Relaxed structures from a DFT study of the etch step (*C)3SiF + HF(g) → (*C)2SiF2 + *CH (HF breaking the Si-C back bond) on 4H-SiC(0001), with one F on each top Si atom

They can include metastable forms, forms that only their symmetry keeps from distorting, and reference structures, such as a clean host or a free molecule. Many lattices were held, and may come from another functional. Learned potentials proposed many of the starting structures, and made any amorphous part.

A slab (48 C, 12 F, 12 H and 48 Si atoms), relaxed in r2SCAN+rVV10 with the first 36 atoms held:
120
Lattice="10.6518 0 0 -5.3259 9.2248 0 0 0 22.5" pbc="T T F"
H 0 0 6
H 5.326 0 6
H 2.663 1.537 6
H 7.989 1.537 6
H 0 3.075 6
H 5.326 3.075 6
H -2.663 4.612 6
H 2.663 4.612 6
H 0 6.15 6
H 5.326 6.15 6
H -2.663 7.687 6
H 2.663 7.687 6
C 0 0 7.098
C 5.326 0 7.098
C 2.663 1.537 7.098
C 7.989 1.537 7.098
C 0 3.075 7.098
C 5.326 3.075 7.098
C -2.663 4.612 7.098
C 2.663 4.612 7.098
C 0 6.15 7.098
C 5.326 6.15 7.098
C -2.663 7.687 7.098
C 2.663 7.687 7.098
Si 3.551 0 7.729
Si 8.877 0 7.729
Si 0.888 1.537 7.729
Si 6.214 1.537 7.729
Si -1.775 3.075 7.729
Si 3.551 3.075 7.729
Si 0.888 4.612 7.729
Si 6.213 4.612 7.729
Si -1.775 6.15 7.729
Si 3.551 6.15 7.729
Si -4.438 7.687 7.729
Si 0.888 7.687 7.729
C 3.551 0 9.616
C 8.877 0 9.616
C 0.888 1.538 9.616
C 6.214 1.538 9.616
C -1.775 3.075 9.616
C 3.551 3.075 9.616
C 0.888 4.612 9.616
C 6.213 4.612 9.616
C -1.775 6.15 9.616
C 3.551 6.15 9.616
C -4.438 7.687 9.616
C 0.888 7.687 9.616
Si 0 0 10.246
Si 5.326 0 10.246
Si 2.663 1.538 10.246
Si 7.989 1.538 10.247
Si 0 3.075 10.246
Si 5.326 3.075 10.247
Si -2.663 4.612 10.246
Si 2.663 4.613 10.246
Si 0 6.15 10.246
Si 5.326 6.15 10.246
Si -2.663 7.687 10.247
Si 2.663 7.688 10.246
C 0 0.001 12.13
C 5.326 0 12.13
C 2.663 1.538 12.13
C 7.989 1.538 12.13
C 0 3.075 12.13
C 5.326 3.075 12.13
C -2.663 4.613 12.13
C 2.663 4.613 12.129
C 0 6.15 12.13
C 5.326 6.15 12.13
C -2.663 7.688 12.13
C 2.663 7.687 12.13
Si 1.775 0 12.765
Si 7.101 0 12.765
Si -0.887 1.538 12.765
Si 4.438 1.537 12.766
Si 1.776 3.075 12.765
Si 7.101 3.075 12.765
Si -0.888 4.613 12.765
Si 4.438 4.613 12.765
Si -3.551 6.15 12.765
Si 1.775 6.15 12.765
Si -0.888 7.688 12.765
Si 4.438 7.688 12.765
C 1.775 0 14.658
C 7.101 0 14.658
C -0.888 1.537 14.658
C 4.438 1.538 14.658
C 1.775 3.075 14.658
C 7.101 3.075 14.658
C -0.888 4.612 14.658
C 4.438 4.613 14.658
C -3.55 6.15 14.658
C 1.776 6.15 14.658
C -0.888 7.688 14.658
C 4.438 7.688 14.658
Si 0 0 15.261
Si 5.326 0 15.261
Si 2.663 1.538 15.26
Si 7.989 1.538 15.26
Si 0 3.075 15.26
Si 5.326 3.075 15.26
Si -2.663 4.613 15.26
Si 2.663 4.613 15.26
Si 0 6.15 15.259
Si 5.326 6.15 15.259
Si -2.663 7.688 15.26
Si 2.663 7.688 15.26
F 0 0 16.844
F 5.326 0.001 16.844
F 2.663 1.538 16.843
F 7.989 1.538 16.843
F 0 3.076 16.843
F 5.326 3.076 16.843
F -2.662 4.613 16.843
F 2.663 4.613 16.843
F 0 6.151 16.842
F 5.327 6.15 16.842
F -2.662 7.688 16.843
F 2.663 7.688 16.843

A slab (48 C, 12 F, 12 H and 48 Si atoms), relaxed in r2SCAN+rVV10 with the first 36 atoms held:
120
Lattice="10.6518 0 0 -5.3259 9.2248 0 0 0 27.5" pbc="T T F"
H 0 0 6
H 5.326 0 6
H 2.663 1.537 6
H 7.989 1.537 6
H 0 3.075 6
H 5.326 3.075 6
H -2.663 4.612 6
H 2.663 4.612 6
H 0 6.15 6
H 5.326 6.15 6
H -2.663 7.687 6
H 2.663 7.687 6
C 0 0 7.098
C 5.326 0 7.098
C 2.663 1.537 7.098
C 7.989 1.537 7.098
C 0 3.075 7.098
C 5.326 3.075 7.098
C -2.663 4.612 7.098
C 2.663 4.612 7.098
C 0 6.15 7.098
C 5.326 6.15 7.098
C -2.663 7.687 7.098
C 2.663 7.687 7.098
Si 3.551 0 7.729
Si 8.877 0 7.729
Si 0.888 1.537 7.729
Si 6.214 1.537 7.729
Si -1.775 3.075 7.729
Si 3.551 3.075 7.729
Si 0.888 4.612 7.729
Si 6.213 4.612 7.729
Si -1.775 6.15 7.729
Si 3.551 6.15 7.729
Si -4.438 7.687 7.729
Si 0.888 7.687 7.729
C 3.551 0 9.615
C 8.877 0 9.615
C 0.887 1.537 9.615
C 6.214 1.538 9.615
C -1.775 3.075 9.615
C 3.551 3.075 9.615
C 0.888 4.612 9.615
C 6.214 4.612 9.615
C -1.775 6.15 9.615
C 3.551 6.15 9.615
C -4.438 7.687 9.615
C 0.888 7.687 9.615
Si 0 0 10.244
Si 5.326 0 10.244
Si 2.663 1.537 10.244
Si 7.989 1.537 10.244
Si 0 3.075 10.243
Si 5.326 3.075 10.244
Si -2.663 4.612 10.244
Si 2.663 4.612 10.244
Si 0 6.15 10.244
Si 5.326 6.15 10.244
Si -2.663 7.687 10.244
Si 2.663 7.687 10.244
C 0 0 12.126
C 5.326 0 12.126
C 2.663 1.537 12.125
C 7.989 1.537 12.126
C 0 3.075 12.126
C 5.326 3.075 12.126
C -2.663 4.612 12.126
C 2.663 4.612 12.126
C 0 6.15 12.126
C 5.326 6.15 12.126
C -2.663 7.687 12.125
C 2.663 7.687 12.126
Si 1.775 0 12.761
Si 7.102 0 12.761
Si -0.887 1.537 12.761
Si 4.438 1.537 12.76
Si 1.775 3.075 12.761
Si 7.102 3.075 12.761
Si -0.887 4.612 12.761
Si 4.438 4.612 12.761
Si -3.55 6.149 12.761
Si 1.775 6.15 12.761
Si -0.888 7.687 12.76
Si 4.438 7.687 12.761
C 1.775 -0.001 14.653
C 7.102 0 14.653
C -0.887 1.537 14.653
C 4.438 1.538 14.652
C 1.775 3.075 14.652
C 7.102 3.075 14.653
C -0.887 4.612 14.653
C 4.438 4.612 14.652
C -3.55 6.15 14.653
C 1.775 6.15 14.653
C -0.888 7.687 14.652
C 4.439 7.687 14.652
Si 0 -0.001 15.254
Si 5.326 0 15.253
Si 2.663 1.537 15.255
Si 7.989 1.537 15.255
Si 0 3.075 15.255
Si 5.326 3.075 15.255
Si -2.663 4.613 15.254
Si 2.663 4.612 15.255
Si 0 6.15 15.255
Si 5.326 6.15 15.255
Si -2.662 7.687 15.255
Si 2.663 7.687 15.255
F 5.326 0.001 16.836
F 2.663 1.538 16.837
F 7.989 1.537 16.838
F 0.001 3.075 16.838
F 5.326 3.074 16.838
F -2.663 4.613 16.837
F 2.662 4.612 16.837
F 0 6.15 16.838
F 5.327 6.15 16.837
F -2.663 7.687 16.838
F 2.664 7.687 16.838
F -5.325 9.224 16.837

A slab (48 C, 13 F, 13 H and 48 Si atoms), relaxed in r2SCAN+rVV10 with the first 36 atoms held:
122
Lattice="10.6518 0 0 -5.3259 9.2248 0 0 0 27.5" pbc="T T F"
H 0 0 6
H 5.326 0 6
H 2.663 1.537 6
H 7.989 1.537 6
H 0 3.075 6
H 5.326 3.075 6
H -2.663 4.612 6
H 2.663 4.612 6
H 0 6.15 6
H 5.326 6.15 6
H -2.663 7.687 6
H 2.663 7.687 6
C 0 0 7.098
C 5.326 0 7.098
C 2.663 1.537 7.098
C 7.989 1.537 7.098
C 0 3.075 7.098
C 5.326 3.075 7.098
C -2.663 4.612 7.098
C 2.663 4.612 7.098
C 0 6.15 7.098
C 5.326 6.15 7.098
C -2.663 7.687 7.098
C 2.663 7.687 7.098
Si 3.551 0 7.729
Si 8.877 0 7.729
Si 0.888 1.537 7.729
Si 6.214 1.537 7.729
Si -1.775 3.075 7.729
Si 3.551 3.075 7.729
Si 0.888 4.612 7.729
Si 6.213 4.612 7.729
Si -1.775 6.15 7.729
Si 3.551 6.15 7.729
Si -4.438 7.687 7.729
Si 0.888 7.687 7.729
C 3.551 0 9.615
C 8.877 0 9.615
C 0.888 1.537 9.615
C 6.214 1.537 9.615
C -1.775 3.075 9.615
C 3.551 3.075 9.615
C 0.888 4.612 9.615
C 6.213 4.612 9.615
C -1.775 6.15 9.615
C 3.551 6.15 9.615
C -4.438 7.687 9.615
C 0.888 7.687 9.615
Si 0 0 10.245
Si 5.326 0 10.244
Si 2.663 1.537 10.244
Si 7.989 1.538 10.244
Si 0 3.075 10.244
Si 5.326 3.075 10.244
Si -2.663 4.612 10.244
Si 2.663 4.612 10.244
Si 0 6.15 10.243
Si 5.326 6.15 10.244
Si -2.663 7.687 10.243
Si 2.663 7.687 10.244
C 0 0 12.127
C 5.326 0 12.126
C 2.663 1.537 12.126
C 7.989 1.538 12.126
C 0 3.075 12.126
C 5.326 3.075 12.126
C -2.663 4.612 12.126
C 2.663 4.612 12.126
C 0 6.15 12.125
C 5.326 6.15 12.126
C -2.663 7.687 12.125
C 2.663 7.688 12.125
Si 1.776 0 12.762
Si 7.102 0 12.761
Si -0.887 1.538 12.762
Si 4.438 1.538 12.761
Si 1.776 3.075 12.761
Si 7.101 3.075 12.761
Si -0.888 4.612 12.759
Si 4.439 4.612 12.761
Si -3.551 6.15 12.761
Si 1.776 6.15 12.759
Si -0.888 7.687 12.759
Si 4.438 7.687 12.761
C 1.776 0 14.654
C 7.102 0 14.652
C -0.887 1.538 14.654
C 4.439 1.537 14.653
C 1.776 3.075 14.652
C 7.101 3.075 14.652
C -0.887 4.613 14.652
C 4.438 4.612 14.653
C -3.551 6.15 14.651
C 1.776 6.15 14.651
C -0.887 7.687 14.652
C 4.438 7.688 14.653
Si 0.001 6.15 15.242
Si 0 0 15.257
Si 5.327 0 15.254
Si 2.663 1.537 15.256
Si 7.989 1.538 15.258
Si 0.001 3.075 15.256
Si 5.326 3.075 15.257
Si 2.663 4.612 15.253
Si 7.987 4.613 15.254
Si 5.326 6.15 15.257
Si -2.663 7.686 15.256
Si 2.663 7.688 15.255
F 0.001 -0.001 16.838
F 2.664 1.538 16.838
F 7.987 1.535 16.839
F 0.004 3.089 16.838
F 5.324 3.074 16.838
F -2.661 4.617 16.834
F 2.655 4.617 16.837
F 0.008 6.154 16.836
F 5.325 6.151 16.838
F -2.654 7.683 16.838
F 2.657 7.683 16.837
F -0.001 9.216 16.837
H -0.521 5.424 18.651
F -1.045 4.993 19.275

A slab (48 C, 13 F, 13 H and 48 Si atoms), relaxed in r2SCAN+rVV10 with the first 36 atoms held:
122
Lattice="10.6518 0 0 -5.3259 9.2248 0 0 0 27.5" pbc="T T F"
H 0 0 6
H 5.326 0 6
H 2.663 1.537 6
H 7.989 1.537 6
H 0 3.075 6
H 5.326 3.075 6
H -2.663 4.612 6
H 2.663 4.612 6
H 0 6.15 6
H 5.326 6.15 6
H -2.663 7.687 6
H 2.663 7.687 6
C 0 0 7.098
C 5.326 0 7.098
C 2.663 1.537 7.098
C 7.989 1.537 7.098
C 0 3.075 7.098
C 5.326 3.075 7.098
C -2.663 4.612 7.098
C 2.663 4.612 7.098
C 0 6.15 7.098
C 5.326 6.15 7.098
C -2.663 7.687 7.098
C 2.663 7.687 7.098
Si 3.551 0 7.729
Si 8.877 0 7.729
Si 0.888 1.537 7.729
Si 6.214 1.537 7.729
Si -1.775 3.075 7.729
Si 3.551 3.075 7.729
Si 0.888 4.612 7.729
Si 6.213 4.612 7.729
Si -1.775 6.15 7.729
Si 3.551 6.15 7.729
Si -4.438 7.687 7.729
Si 0.888 7.687 7.729
C 3.55 0 9.615
C 8.877 0 9.615
C 0.888 1.538 9.615
C 6.214 1.538 9.615
C -1.775 3.075 9.615
C 3.551 3.075 9.615
C 0.888 4.613 9.615
C 6.214 4.612 9.615
C 3.551 6.15 9.615
C -1.775 6.15 9.615
C -4.438 7.687 9.615
C 0.888 7.687 9.615
Si 0 0 10.244
Si 5.326 0 10.244
Si 2.663 1.538 10.243
Si 7.989 1.538 10.242
Si 0 3.075 10.243
Si 5.326 3.075 10.243
Si -2.663 4.613 10.243
Si 2.663 4.612 10.244
Si 5.326 6.15 10.244
Si 0 6.15 10.243
Si -2.663 7.687 10.244
Si 2.663 7.687 10.243
C 0 0 12.125
C 5.326 0 12.125
C 2.663 1.538 12.125
C 7.989 1.538 12.124
C 0 3.075 12.125
C 5.326 3.075 12.125
C -2.663 4.613 12.125
C 2.663 4.613 12.126
C 5.326 6.15 12.126
C 0 6.15 12.125
C -2.663 7.688 12.126
C 2.663 7.687 12.125
Si 1.776 0 12.761
Si 7.101 0 12.758
Si -0.887 1.538 12.758
Si 4.438 1.538 12.76
Si 1.775 3.075 12.761
Si 7.101 3.075 12.757
Si -0.887 4.613 12.76
Si 4.439 4.613 12.761
Si 1.776 6.15 12.761
Si -3.55 6.15 12.761
Si -0.888 7.687 12.761
Si 4.439 7.687 12.76
C 7.102 3.075 14.649
C 1.775 0 14.653
C 7.102 0 14.65
C -0.888 1.538 14.651
C 4.438 1.538 14.651
C 1.775 3.075 14.652
C -0.887 4.613 14.651
C 4.439 4.612 14.654
C -3.55 6.15 14.653
C 1.776 6.151 14.652
C -0.887 7.688 14.653
C 4.439 7.687 14.652
Si 7.989 1.538 15.24
Si 0 0 15.254
Si 5.325 0.001 15.253
Si 2.663 1.538 15.256
Si 0 3.076 15.254
Si 5.326 3.074 15.254
Si -2.662 4.613 15.253
Si 2.663 4.613 15.255
Si 0.001 6.15 15.256
Si 5.327 6.15 15.258
Si -2.663 7.688 15.258
Si 2.664 7.687 15.255
F 5.335 0.006 16.835
F 10.644 0.006 16.836
F 2.663 1.538 16.838
F 7.99 1.536 16.835
F -0.009 3.071 16.836
F 5.34 3.065 16.836
F 2.662 4.613 16.837
F 7.992 4.596 16.835
F 0.001 6.15 16.838
F 5.326 6.153 16.839
F -2.662 7.688 16.839
F 2.662 7.698 16.837
H 7.537 2.37 18.564
F 7.275 2.857 19.303

A slab (48 C, 13 F, 13 H and 48 Si atoms), relaxed in r2SCAN+rVV10 with the first 36 atoms held:
122
Lattice="10.6518 0 0 -5.3259 9.2248 0 0 0 27.5" pbc="T T F"
H 0 0 6
H 5.326 0 6
H 2.663 1.537 6
H 7.989 1.537 6
H 0 3.075 6
H 5.326 3.075 6
H -2.663 4.612 6
H 2.663 4.612 6
H 0 6.15 6
H 5.326 6.15 6
H -2.663 7.687 6
H 2.663 7.687 6
C 0 0 7.098
C 5.326 0 7.098
C 2.663 1.537 7.098
C 7.989 1.537 7.098
C 0 3.075 7.098
C 5.326 3.075 7.098
C -2.663 4.612 7.098
C 2.663 4.612 7.098
C 0 6.15 7.098
C 5.326 6.15 7.098
C -2.663 7.687 7.098
C 2.663 7.687 7.098
Si 3.551 0 7.729
Si 8.877 0 7.729
Si 0.888 1.537 7.729
Si 6.214 1.537 7.729
Si -1.775 3.075 7.729
Si 3.551 3.075 7.729
Si 0.888 4.612 7.729
Si 6.213 4.612 7.729
Si -1.775 6.15 7.729
Si 3.551 6.15 7.729
Si -4.438 7.687 7.729
Si 0.888 7.687 7.729
C 3.551 0 9.615
C 8.876 0 9.615
C 0.888 1.537 9.615
C 6.214 1.538 9.615
C -1.775 3.075 9.615
C 3.551 3.075 9.615
C 0.888 4.612 9.615
C 6.214 4.612 9.615
C -1.775 6.15 9.615
C 3.55 6.15 9.615
C -4.438 7.687 9.615
C 0.888 7.687 9.615
Si 0 0 10.244
Si 5.326 0 10.244
Si 2.663 1.538 10.244
Si 7.989 1.537 10.244
Si 0 3.075 10.244
Si 5.326 3.075 10.244
Si -2.663 4.612 10.244
Si 2.663 4.612 10.245
Si 0 6.15 10.243
Si 5.326 6.15 10.243
Si -2.663 7.687 10.243
Si 2.663 7.687 10.244
C 0 0 12.125
C 5.326 0 12.126
C 2.663 1.538 12.125
C 7.989 1.537 12.126
C 0 3.075 12.126
C 5.326 3.075 12.126
C -2.663 4.612 12.125
C 2.663 4.612 12.127
C 0 6.15 12.125
C 5.326 6.15 12.125
C -2.663 7.687 12.124
C 2.663 7.687 12.126
Si 1.775 0 12.758
Si 7.101 0 12.761
Si -0.888 1.537 12.761
Si 4.439 1.538 12.761
Si 1.776 3.075 12.762
Si 7.101 3.075 12.761
Si -0.887 4.612 12.76
Si 4.439 4.612 12.762
Si -3.551 6.15 12.758
Si 1.775 6.15 12.761
Si -0.887 7.687 12.759
Si 4.438 7.687 12.76
C -3.55 6.15 14.649
C 1.776 0 14.651
C 7.101 0 14.653
C -0.887 1.537 14.653
C 4.439 1.538 14.653
C 1.776 3.074 14.653
C 7.102 3.075 14.654
C -0.887 4.612 14.651
C 4.439 4.613 14.654
C 1.775 6.15 14.653
C -0.888 7.687 14.651
C 4.438 7.687 14.651
Si -2.663 7.687 15.24
Si -0.001 -0.001 15.254
Si 5.326 0 15.255
Si 2.664 1.537 15.255
Si 7.989 1.537 15.257
Si 0 3.074 15.256
Si 5.327 3.075 15.258
Si -2.662 4.612 15.253
Si 2.663 4.612 15.257
Si 0 6.149 15.255
Si 5.326 6.151 15.255
Si 2.663 7.687 15.256
F 2.662 1.525 16.838
F 7.99 1.536 16.838
F 0 3.075 16.838
F 5.326 3.074 16.839
F -2.661 4.629 16.835
F 2.662 4.612 16.838
F -0.009 6.154 16.837
F 5.34 6.161 16.837
F -2.663 7.687 16.835
F 2.664 7.687 16.838
F -5.317 9.219 16.837
F -0.008 9.218 16.837
H -3.127 6.817 18.543
F -3.35 6.357 19.311

A slab (48 C, 13 F, 13 H and 48 Si atoms), relaxed in r2SCAN+rVV10 with the first 36 atoms held:
122
Lattice="10.6518 0 0 -5.3259 9.2248 0 0 0 27.5" pbc="T T F"
H 0 0 6
H 5.326 0 6
H 2.663 1.537 6
H 7.989 1.537 6
H 0 3.075 6
H 5.326 3.075 6
H -2.663 4.612 6
H 2.663 4.612 6
H 0 6.15 6
H 5.326 6.15 6
H -2.663 7.687 6
H 2.663 7.687 6
C 0 0 7.098
C 5.326 0 7.098
C 2.663 1.537 7.098
C 7.989 1.537 7.098
C 0 3.075 7.098
C 5.326 3.075 7.098
C -2.663 4.612 7.098
C 2.663 4.612 7.098
C 0 6.15 7.098
C 5.326 6.15 7.098
C -2.663 7.687 7.098
C 2.663 7.687 7.098
Si 3.551 0 7.729
Si 8.876 0 7.729
Si 0.888 1.537 7.729
Si 6.214 1.537 7.729
Si -1.775 3.075 7.729
Si 3.551 3.075 7.729
Si 0.888 4.612 7.729
Si 6.214 4.612 7.729
Si -1.775 6.15 7.729
Si 3.551 6.15 7.729
Si -4.438 7.687 7.729
Si 0.888 7.687 7.729
C 8.873 0.01 9.618
C 0.891 1.532 9.6
C 6.21 1.54 9.62
C -1.777 3.079 9.621
C 3.555 3.073 9.619
C 0.891 4.612 9.609
C 6.217 4.613 9.628
C -1.777 6.146 9.621
C 3.555 6.151 9.619
C 0.891 7.692 9.6
C 6.21 7.685 9.62
C -1.779 9.215 9.618
Si -0.001 0.004 10.238
Si 2.662 1.532 10.234
Si 0.007 3.066 10.222
Si 2.666 4.612 10.242
Si 0.007 6.159 10.222
Si 2.662 7.693 10.235
Si -0.002 9.22 10.238
Si 7.981 1.549 10.257
Si 5.33 3.077 10.262
Si -2.664 4.612 10.271
Si 5.33 6.147 10.262
Si -2.671 7.676 10.258
C -0.005 0.009 12.114
C 2.66 1.525 12.108
C 0.019 3.055 12.086
C 2.664 4.612 12.123
C 0.018 6.169 12.086
C 2.659 7.699 12.108
C -0.005 9.215 12.114
C 7.973 1.558 12.152
C 5.33 3.079 12.158
C -2.642 4.612 12.183
C 5.329 6.146 12.158
C -2.678 7.666 12.153
Si 4.428 1.521 12.74
Si 1.784 3.064 12.742
Si -0.814 4.612 12.688
Si 1.784 6.16 12.743
Si 4.428 7.703 12.74
Si 7.091 0.008 12.756
Si 9.756 1.546 12.753
Si 7.097 3.097 12.843
Si 4.428 4.612 12.789
Si 7.097 6.126 12.843
Si -0.896 7.679 12.755
Si -3.56 9.216 12.757
C -0.671 4.612 14.532
C 7.068 0.019 14.643
C 4.389 1.484 14.605
C 9.735 1.559 14.645
C 1.792 3.054 14.63
C 1.792 6.172 14.63
C -0.917 7.665 14.647
C 4.389 7.741 14.605
C -3.583 9.206 14.644
H -1.742 4.613 14.661
C 4.406 4.613 14.696
C 7.024 3.08 14.791
C 7.025 6.144 14.791
Si 10.621 0.016 15.239
Si 2.635 1.505 15.237
Si 0.037 3.053 15.238
Si 0.037 6.171 15.238
Si 2.636 7.72 15.236
Si -0.031 9.208 15.239
Si 7.965 1.541 15.29
Si 5.197 3 15.291
Si 2.63 4.613 15.253
Si 5.197 6.225 15.292
Si -2.687 7.684 15.291
Si 7.413 4.612 15.819
F 10.618 0.023 16.82
F 2.598 1.479 16.817
F 4.949 2.747 16.836
F 0.074 3.03 16.817
F -1.976 4.612 16.772
F 2.585 4.613 16.834
F 0.074 6.194 16.817
F 4.95 6.479 16.836
F 2.598 7.747 16.817
F -0.032 9.202 16.821
F 8.008 1.499 16.873
F -2.644 7.726 16.874
F 6.351 4.612 16.994
